Relaxed crystal structures

CrSbO4 (Cmmm), relaxed in r2SCAN:
{"group": "Cmmm", "cell": {"a": 6.389, "b": 6.557, "c": 3.087}, "sites": [["Cr", "2a", 0, 0, 0], ["Sb", "2c", 0.5, 0, 0.5], ["O", "4h", 0.1944, 0, 0.5], ["O", "4i", 0, 0.3046, 0]]}

LaOsO4 (P2/c), relaxed in r2SCAN:
{"group": "P2/c", "cell": {"a": 5.235, "b": 5.689, "c": 5.555, "beta": 98.25}, "sites": [["La", "2f", 0.5, 0.7201, 0.25], ["Os", "2e", 0, 0.1542, 0.25], ["O", "4g", 0.2069, 0.0836, 0.9833], ["O", "4g", 0.2429, 0.3815, 0.3809]]}

MgReO4 (P2/c), relaxed in r2SCAN:
{"group": "P2/c", "cell": {"a": 4.65, "b": 5.581, "c": 5.036, "beta": 92.01}, "sites": [["Mg", "2f", 0.5, 0.6663, 0.25], ["Re", "2e", 0, 0.1705, 0.25], ["O", "4g", 0.2104, 0.1092, 0.9331], ["O", "4g", 0.2633, 0.3721, 0.3945]]}

BiOsO4 (P2/c), relaxed in r2SCAN:
{"group": "P2/c", "cell": {"a": 5.143, "b": 5.59, "c": 5.486, "beta": 97.3}, "sites": [["Bi", "2f", 0.5, 0.696, 0.25], ["Os", "2e", 0, 0.1532, 0.25], ["O", "4g", 0.2008, 0.0895, 0.971], ["O", "4g", 0.2497, 0.3893, 0.3848]]}
